Relaxed structures from a DFT study of interstitial Cl at the 30° Shockley partial in Ge (Fd-3m)

They can include metastable forms and reference structures, such as a clean host or a free molecule. Learned potentials proposed many of the starting structures, and made any amorphous part.

The defect in the dipole's cell (ClGe576, charge -1), relaxed in r2SCAN:
577
Lattice="21.4749 -19.7064 0.976 20.3655 19.7064 -0.8394 0 0 16.0607" pbc="T T T"
Ge 12.504 6.933 -0.27
Ge 12.522 9.416 -0.321
Ge 28.773 10.257 -0.285
Ge 17.227 6.141 -0.15
Ge 26.49 6.972 -0.208
Ge 26.473 9.42 -0.202
Ge 14.86 10.231 -0.188
Ge 14.895 12.702 -0.162
Ge 17.278 3.683 -0.088
Ge 24.186 6.147 -0.147
Ge 19.547 6.958 -0.128
Ge 19.532 9.416 -0.132
Ge 21.85 10.236 -0.136
Ge 21.862 12.693 -0.098
Ge 17.232 13.518 -0.094
Ge 24.175 13.516 -0.134
Ge 24.214 15.973 -0.061
Ge 17.291 15.978 -0.005
Ge 19.629 16.811 0.01
Ge 15.197 0.402 0.078
Ge 12.933 -0.432 0.166
Ge 12.971 -2.901 0.293
Ge 10.75 -6.301 0.461
Ge 31.648 -6.094 0.528
Ge 10.743 -3.895 0.464
Ge 8.414 -7.02 0.586
Ge 6.148 -2.894 0.71
Ge 34.031 -2.827 0.924
Ge 6.202 -0.41 0.883
Ge 3.947 0.429 0.984
Ge 41.294 -0.424 1.124
Ge 39.008 0.417 1.184
Ge 4.229 2.886 1.197
Ge 34.264 -0.375 1.342
Ge 6.597 3.686 1.275
Ge 6.647 6.152 1.365
Ge 34.561 3.771 1.489
Ge 34.583 6.21 1.534
Ge 8.996 6.937 1.585
Ge 30.044 -2.61 1.699
Ge 32.249 3.021 1.684
Ge 29.956 7.016 1.658
Ge 29.944 9.454 1.69
Ge 11.349 10.268 1.655
Ge 9.599 -0.652 1.801
Ge 29.984 -0.175 1.803
Ge 11.437 2.805 1.76
Ge 13.754 3.664 1.846
Ge 27.701 3.716 1.827
Ge 13.715 6.128 1.759
Ge 27.662 6.168 1.788
Ge 16.042 6.954 1.842
Ge 16.038 9.418 1.829
Ge 25.315 10.233 1.818
Ge 18.457 2.861 1.94
Ge 25.409 2.879 1.899
Ge 20.767 3.682 1.936
Ge 20.713 6.138 1.885
Ge 23.024 6.959 1.866
Ge 23.006 9.413 1.865
Ge 18.364 10.237 1.875
Ge 18.387 12.698 1.913
Ge 25.319 12.681 1.851
Ge 20.711 13.52 1.921
Ge 23.237 -0.413 2.034
Ge 25.531 0.424 1.973
Ge 20.767 15.978 2.001
Ge 23.085 16.81 1.971
Ge 16.283 -0.423 2.137
Ge 11.749 0.382 2.148
Ge 18.581 0.407 2.086
Ge 18.76 -16.817 2.193
Ge 21.083 -15.987 2.171
Ge 21.135 -13.528 2.244
Ge 21.061 -3.691 2.195
Ge 27.936 -3.694 2.249
Ge 16.418 -2.878 2.223
Ge 23.372 -2.867 2.19
Ge 16.524 -12.687 2.303
Ge 23.462 -12.71 2.259
Ge 16.525 -10.238 2.329
Ge 23.478 -10.248 2.287
Ge 18.836 -9.421 2.287
Ge 25.809 -9.436 2.336
Ge 18.812 -6.966 2.274
Ge 25.796 -6.969 2.311
Ge 14.173 -6.166 2.348
Ge 21.124 -6.147 2.258
Ge 14.127 -3.713 2.296
Ge 32.22 0.661 2.291
Ge 28.134 -6.155 2.387
Ge 9.585 -3.009 2.438
Ge 30.495 -10.282 2.511
Ge 11.897 -9.458 2.453
Ge 11.883 -7.02 2.48
Ge 32.871 -6.945 2.572
Ge 7.26 -6.215 2.614
Ge 7.282 -3.777 2.662
Ge 35.218 -6.17 2.822
Ge 7.575 0.376 2.805
Ge 35.241 -3.708 2.927
Ge 37.614 -2.895 2.991
Ge 2.832 -0.424 2.985
Ge 0.547 0.418 3.049
Ge 37.889 -0.436 3.186
Ge 35.624 0.387 3.286
Ge 7.799 2.826 3.262
Cl 31.66 -2.447 3.388
Ge 35.687 2.878 3.448
Ge 10.176 6.074 3.628
Ge 33.428 7.013 3.561
Ge 10.17 3.579 3.696
Ge 31.101 3.889 3.672
Ge 31.09 6.295 3.679
Ge 12.512 6.93 3.739
Ge 12.525 9.416 3.695
Ge 28.79 10.24 3.73
Ge 28.871 2.893 3.827
Ge 26.501 6.976 3.807
Ge 26.479 9.425 3.812
Ge 14.862 10.231 3.829
Ge 28.891 0.412 3.928
Ge 14.95 2.849 3.894
Ge 21.946 2.865 3.949
Ge 17.271 3.675 3.929
Ge 24.247 3.69 3.911
Ge 17.22 6.135 3.864
Ge 24.198 6.144 3.867
Ge 19.54 6.956 3.887
Ge 19.53 9.415 3.881
Ge 21.849 10.238 3.877
Ge 14.897 12.702 3.869
Ge 21.868 12.696 3.913
Ge 17.232 13.517 3.931
Ge 24.185 13.518 3.877
Ge 24.234 15.976 3.946
Ge 26.62 -0.396 4.033
Ge 22.085 0.41 4.046
Ge 17.292 15.978 4.019
Ge 19.624 16.81 4.025
Ge 19.789 -0.415 4.079
Ge 15.07 0.398 4.126
Ge 22.216 -16.818 4.17
Ge 17.626 -15.987 4.224
Ge 24.555 -15.99 4.19
Ge 17.59 -3.698 4.227
Ge 24.553 -3.695 4.225
Ge 19.889 -2.87 4.192
Ge 12.764 -0.461 4.243
Ge 17.666 -13.528 4.291
Ge 24.616 -13.529 4.27
Ge 19.982 -12.706 4.262
Ge 26.957 -12.72 4.339
Ge 19.991 -10.247 4.29
Ge 15.367 -9.423 4.347
Ge 22.311 -9.429 4.292
Ge 15.345 -6.974 4.341
Ge 22.29 -6.97 4.275
Ge 17.649 -6.151 4.283
Ge 24.614 -6.154 4.303
Ge 12.971 -2.906 4.315
Ge 26.864 -2.837 4.278
Ge 13.067 -10.263 4.428
Ge 26.984 -10.25 4.361
Ge 29.329 -6.956 4.448
Ge 29.326 -9.442 4.492
Ge 10.701 -6.172 4.486
Ge 10.684 -3.71 4.496
Ge 8.41 -7.021 4.602
Ge 31.718 -6.249 4.614
Ge 6.19 -2.923 4.714
Ge 6.4 -0.458 4.827
Ge 4.098 0.409 4.947
Ge 32.3 0.636 4.87
Ge 34.329 -2.911 5.1
Ge 32.049 -3.882 5.164
Ge 41.229 -0.425 5.183
Ge 4.252 2.878 5.201
Ge 34.437 -0.426 5.283
Ge 38.94 0.412 5.258
Ge 6.612 3.676 5.271
Ge 6.656 6.145 5.372
Ge 34.586 3.777 5.476
Ge 34.59 6.214 5.543
Ge 32.294 2.982 5.577
Ge 9.003 6.93 5.596
Ge 29.952 7.02 5.726
Ge 29.943 9.456 5.732
Ge 11.37 10.209 5.706
Ge 11.404 2.788 5.79
Ge 27.7 3.708 5.833
Ge 13.703 6.116 5.78
Ge 27.66 6.162 5.804
Ge 16.037 9.408 5.846
Ge 25.313 10.23 5.832
Ge 30.268 -0.384 5.862
Ge 25.408 2.874 5.925
Ge 13.736 3.645 5.865
Ge 20.769 3.683 5.947
Ge 20.715 6.138 5.896
Ge 16.035 6.943 5.858
Ge 23.025 6.959 5.875
Ge 23.004 9.412 5.877
Ge 18.365 10.229 5.889
Ge 18.396 12.69 5.929
Ge 25.312 12.677 5.871
Ge 20.719 13.518 5.933
Ge 18.462 2.861 5.95
Ge 20.778 15.977 6.011
Ge 23.099 16.812 5.976
Ge 16.32 -0.425 6.099
Ge 23.216 -0.416 6.085
Ge 18.608 0.408 6.065
Ge 25.505 0.419 6.051
Ge 18.749 -16.82 6.217
Ge 21.073 -15.987 6.192
Ge 21.056 -3.693 6.211
Ge 16.422 -2.88 6.227
Ge 23.363 -2.87 6.21
Ge 21.129 -13.528 6.263
Ge 16.53 -12.685 6.313
Ge 23.456 -12.706 6.278
Ge 16.526 -10.236 6.343
Ge 23.478 -10.245 6.303
Ge 18.836 -9.421 6.304
Ge 18.809 -6.967 6.293
Ge 25.802 -6.966 6.327
Ge 21.121 -6.149 6.276
Ge 14.133 -3.718 6.316
Ge 28.107 -3.68 6.314
Ge 11.575 0.356 6.27
Ge 11.897 -9.463 6.44
Ge 25.809 -9.432 6.356
Ge 11.887 -7.027 6.443
Ge 14.178 -6.17 6.355
Ge 28.137 -6.147 6.425
Ge 30.498 -10.291 6.535
Ge 7.251 -6.221 6.635
Ge 9.55 -2.997 6.587
Ge 30.421 -2.789 6.572
Ge 32.887 -7.029 6.681
Ge 7.257 -3.785 6.709
Ge 35.231 -6.196 6.873
Ge 2.901 -0.421 6.941
Ge 7.388 0.413 6.93
Ge 0.614 0.417 7.019
Ge 35.405 -3.737 7.092
Ge 37.706 -2.888 7.065
Ge 9.527 -0.646 7.264
Ge 37.751 -0.412 7.261
Ge 7.761 2.846 7.298
Ge 35.443 0.454 7.37
Ge 35.657 2.918 7.474
Ge 33.431 7.013 7.574
Ge 10.15 3.583 7.72
Ge 31.156 3.699 7.665
Ge 10.166 6.075 7.652
Ge 31.139 6.162 7.681
Ge 12.535 9.385 7.738
Ge 28.772 10.257 7.744
Ge 28.867 2.893 7.83
Ge 12.512 6.911 7.769
Ge 26.491 6.968 7.818
Ge 26.473 9.417 7.824
Ge 29.064 0.444 7.887
Ge 14.964 2.848 7.905
Ge 17.278 3.682 7.94
Ge 24.237 3.692 7.925
Ge 17.226 6.139 7.879
Ge 24.186 6.145 7.881
Ge 19.545 6.958 7.9
Ge 19.532 9.415 7.898
Ge 14.871 10.21 7.854
Ge 21.849 10.237 7.892
Ge 14.915 12.675 7.9
Ge 21.863 12.694 7.933
Ge 17.248 13.509 7.948
Ge 24.175 13.519 7.894
Ge 26.757 -0.409 8.022
Ge 21.937 2.862 7.964
Ge 24.214 15.974 7.968
Ge 19.738 -0.418 8.105
Ge 15.196 0.401 8.105
Ge 22.034 0.407 8.071
Ge 17.356 15.968 8.067
Ge 19.672 16.808 8.056
Ge 22.23 -16.818 8.177
Ge 17.615 -15.984 8.247
Ge 24.567 -15.992 8.194
Ge 17.579 -3.696 8.243
Ge 24.556 -3.69 8.231
Ge 19.878 -2.872 8.206
Ge 12.932 -0.433 8.194
Ge 17.659 -13.525 8.309
Ge 24.623 -13.531 8.278
Ge 19.977 -12.706 8.28
Ge 26.963 -12.727 8.349
Ge 19.992 -10.247 8.305
Ge 22.311 -9.428 8.308
Ge 22.295 -6.969 8.288
Ge 17.637 -6.151 8.3
Ge 24.616 -6.15 8.316
Ge 12.969 -2.903 8.321
Ge 26.875 -2.86 8.267
Ge 26.987 -10.255 8.374
Ge 13.05 -10.247 8.443
Ge 15.361 -9.43 8.363
Ge 15.333 -6.98 8.359
Ge 29.326 -9.442 8.512
Ge 29.337 -6.959 8.462
Ge 10.749 -6.301 8.49
Ge 10.741 -3.895 8.492
Ge 8.413 -7.02 8.615
Ge 31.677 -6.113 8.605
Ge 31.703 -3.613 8.595
Ge 6.148 -2.893 8.74
Ge 6.202 -0.41 8.913
Ge 34.082 -2.845 8.994
Ge 3.945 0.428 9.014
Ge 41.301 -0.424 9.157
Ge 39.016 0.42 9.222
Ge 4.227 2.886 9.228
Ge 6.595 3.684 9.307
Ge 34.283 -0.385 9.395
Ge 6.645 6.15 9.398
Ge 34.563 3.772 9.522
Ge 34.583 6.21 9.564
Ge 8.995 6.933 9.619
Ge 32.258 3 9.724
Ge 29.956 7.015 9.684
Ge 29.944 9.453 9.717
Ge 11.354 10.252 9.701
Ge 9.598 -0.652 9.83
Ge 11.434 2.805 9.794
Ge 27.703 3.71 9.844
Ge 13.717 6.118 9.801
Ge 27.663 6.164 9.808
Ge 25.313 10.238 9.841
Ge 25.411 2.873 9.926
Ge 13.755 3.656 9.879
Ge 20.711 6.138 9.914
Ge 16.045 6.945 9.878
Ge 23.021 6.961 9.892
Ge 16.044 9.407 9.872
Ge 23.005 9.414 9.893
Ge 18.369 10.231 9.909
Ge 25.318 12.684 9.879
Ge 30.094 -0.387 9.984
Ge 25.536 0.418 10.006
Ge 18.455 2.86 9.969
Ge 20.764 3.682 9.962
Ge 18.395 12.691 9.955
Ge 20.718 13.517 9.957
Ge 23.098 16.809 10.01
Ge 23.239 -0.416 10.062
Ge 18.577 0.407 10.112
Ge 20.786 15.975 10.051
Ge 18.765 -16.814 10.226
Ge 21.086 -15.986 10.202
Ge 21.055 -3.693 10.219
Ge 16.414 -2.878 10.25
Ge 23.362 -2.869 10.212
Ge 16.28 -0.423 10.165
Ge 11.748 0.38 10.177
Ge 21.136 -13.528 10.274
Ge 16.524 -12.687 10.334
Ge 23.461 -12.71 10.29
Ge 23.478 -10.249 10.317
Ge 18.835 -9.421 10.316
Ge 18.81 -6.968 10.303
Ge 25.797 -6.97 10.339
Ge 21.121 -6.148 10.286
Ge 14.124 -3.714 10.324
Ge 28.08 -3.68 10.314
Ge 16.524 -10.239 10.358
Ge 25.806 -9.435 10.368
Ge 14.173 -6.167 10.377
Ge 28.125 -6.145 10.429
Ge 32.243 0.643 10.362
Ge 30.497 -10.289 10.549
Ge 11.896 -9.459 10.482
Ge 11.882 -7.021 10.51
Ge 9.584 -3.009 10.468
Ge 30.39 -2.804 10.452
Ge 32.863 -6.971 10.642
Ge 7.259 -6.214 10.643
Ge 7.281 -3.777 10.692
Ge 7.573 0.375 10.836
Ge 35.209 -6.172 10.856
Ge 35.272 -3.705 10.977
Ge 37.636 -2.897 11.029
Ge 2.834 -0.425 11.018
Ge 0.55 0.418 11.083
Ge 37.902 -0.436 11.223
Ge 35.645 0.405 11.318
Ge 7.796 2.825 11.295
Ge 35.697 2.889 11.477
Ge 33.428 7.016 11.59
Ge 10.167 3.578 11.73
Ge 31.095 3.892 11.693
Ge 10.175 6.073 11.662
Ge 31.09 6.298 11.704
Ge 12.524 9.409 11.734
Ge 28.859 2.91 11.846
Ge 12.511 6.926 11.777
Ge 26.494 6.991 11.817
Ge 26.476 9.436 11.834
Ge 28.789 10.243 11.756
Ge 28.886 0.44 11.947
Ge 14.949 2.848 11.93
Ge 24.24 3.694 11.931
Ge 17.221 6.132 11.901
Ge 24.194 6.148 11.891
Ge 19.541 6.954 11.919
Ge 19.533 9.413 11.916
Ge 14.86 10.232 11.863
Ge 21.851 10.236 11.909
Ge 14.889 12.704 11.899
Ge 21.871 12.693 11.949
Ge 24.187 13.517 11.91
Ge 21.941 2.866 11.975
Ge 17.27 3.673 11.961
Ge 17.227 13.517 11.963
Ge 24.24 15.975 11.985
Ge 19.781 -0.415 12.105
Ge 26.625 -0.405 12.06
Ge 22.074 0.412 12.066
Ge 17.287 15.978 12.06
Ge 19.621 16.809 12.065
Ge 22.217 -16.818 12.201
Ge 24.554 -15.99 12.222
Ge 24.537 -3.696 12.239
Ge 19.881 -2.871 12.214
Ge 15.07 0.397 12.157
Ge 17.633 -15.979 12.257
Ge 17.669 -13.523 12.322
Ge 24.616 -13.53 12.3
Ge 19.984 -12.703 12.292
Ge 19.991 -10.246 12.32
Ge 22.31 -9.429 12.321
Ge 22.287 -6.971 12.303
Ge 17.649 -6.151 12.312
Ge 24.606 -6.153 12.326
Ge 17.583 -3.699 12.255
Ge 12.971 -2.904 12.345
Ge 26.844 -2.855 12.263
Ge 12.763 -0.459 12.274
Ge 26.955 -12.719 12.37
Ge 26.984 -10.25 12.388
Ge 15.367 -9.422 12.377
Ge 15.344 -6.974 12.371
Ge 31.71 -3.603 12.448
Ge 13.068 -10.262 12.457
Ge 29.323 -9.436 12.524
Ge 29.337 -6.953 12.46
Ge 10.702 -6.171 12.516
Ge 10.684 -3.709 12.526
Ge 8.41 -7.019 12.631
Ge 31.674 -6.095 12.59
Ge 6.194 -2.923 12.748
Ge 6.4 -0.459 12.86
Ge 32.308 0.646 12.924
Ge 34.086 -2.856 12.966
Ge 4.099 0.408 12.98
Ge 41.233 -0.425 13.217
Ge 4.251 2.877 13.231
Ge 34.445 -0.418 13.293
Ge 38.948 0.416 13.291
Ge 6.609 3.677 13.302
Ge 6.655 6.146 13.4
Ge 34.582 3.782 13.502
Ge 32.285 2.997 13.602
Ge 34.59 6.218 13.572
Ge 9 6.935 13.628
Ge 29.949 7.029 13.749
Ge 11.348 10.262 13.707
Ge 11.402 2.789 13.825
Ge 27.672 3.762 13.823
Ge 13.703 6.116 13.815
Ge 27.645 6.2 13.818
Ge 29.943 9.462 13.76
Ge 30.235 -0.341 13.867
Ge 25.397 2.885 13.944
Ge 13.734 3.646 13.9
Ge 20.716 6.138 13.928
Ge 16.034 6.945 13.892
Ge 23.026 6.958 13.905
Ge 16.036 9.411 13.877
Ge 23.005 9.411 13.908
Ge 18.365 10.23 13.922
Ge 25.314 10.229 13.863
Ge 25.314 12.676 13.903
Ge 18.462 2.861 13.983
Ge 20.77 3.683 13.977
Ge 18.393 12.691 13.959
Ge 20.716 13.518 13.966
Ge 20.773 15.977 14.047
Ge 23.095 16.811 14.012
Ge 16.32 -0.425 14.131
Ge 23.198 -0.412 14.104
Ge 18.607 0.407 14.096
Ge 25.479 0.428 14.053
Ge 18.752 -16.817 14.248
Ge 21.075 -15.986 14.224
Ge 21.04 -3.694 14.234
Ge 23.34 -2.867 14.216
Ge 21.131 -13.527 14.293
Ge 16.53 -12.682 14.343
Ge 23.456 -12.705 14.308
Ge 23.477 -10.244 14.332
Ge 18.837 -9.42 14.334
Ge 18.808 -6.967 14.323
Ge 25.798 -6.963 14.349
Ge 21.119 -6.149 14.305
Ge 14.133 -3.716 14.347
Ge 28.073 -3.663 14.293
Ge 16.423 -2.879 14.259
Ge 30.394 -2.784 14.293
Ge 11.575 0.358 14.303
Ge 16.526 -10.234 14.373
Ge 25.807 -9.429 14.382
Ge 14.18 -6.168 14.385
Ge 28.127 -6.133 14.425
Ge 11.898 -9.46 14.469
Ge 11.888 -7.025 14.473
Ge 30.496 -10.286 14.557
Ge 32.849 -6.959 14.638
Ge 9.552 -2.997 14.619
Ge 7.253 -6.222 14.666
Ge 7.261 -3.786 14.742
Ge 35.191 -6.161 14.872
Ge 35.239 -3.693 14.988
Ge 37.595 -2.885 15.049
Ge 2.901 -0.422 14.975
Ge 7.388 0.414 14.962
Ge 0.615 0.417 15.052
Ge 9.527 -0.645 15.295
Ge 37.745 -0.416 15.281
Ge 7.761 2.847 15.327
Ge 35.444 0.455 15.387
Ge 35.652 2.919 15.498
Ge 33.433 7.019 15.604
Ge 31.148 3.723 15.686
Ge 10.166 6.079 15.679
Ge 31.138 6.18 15.707
Ge 28.977 0.583 15.804
Ge 28.829 3 15.818
Ge 10.148 3.587 15.753
Ge 14.965 2.849 15.938
Ge 26.722 -0.382 16.025
Ge 21.937 2.864 15.996
Ge 24.237 3.695 15.954
Ge 19.736 -0.418 16.137
Ge 22.031 0.408 16.1
Ge 22.231 -16.818 16.208
Ge 24.567 -15.992 16.225
Ge 24.512 -3.688 16.238
Ge 19.881 -2.871 16.24
Ge 26.815 -2.845 16.232
Ge 17.611 -15.983 16.275
Ge 17.659 -13.524 16.339
Ge 24.622 -13.531 16.308
Ge 19.977 -12.705 16.31
Ge 19.992 -10.246 16.336
Ge 22.312 -9.427 16.338
Ge 22.294 -6.968 16.319
Ge 17.639 -6.15 16.331
Ge 24.617 -6.148 16.34
Ge 17.581 -3.695 16.276
Ge 31.691 -3.609 16.298
Ge 26.962 -12.727 16.378
Ge 26.983 -10.255 16.4
Ge 15.362 -9.427 16.393
Ge 15.334 -6.978 16.39
Ge 13.052 -10.242 16.474
Ge 29.32 -9.44 16.534
Ge 29.321 -6.956 16.462
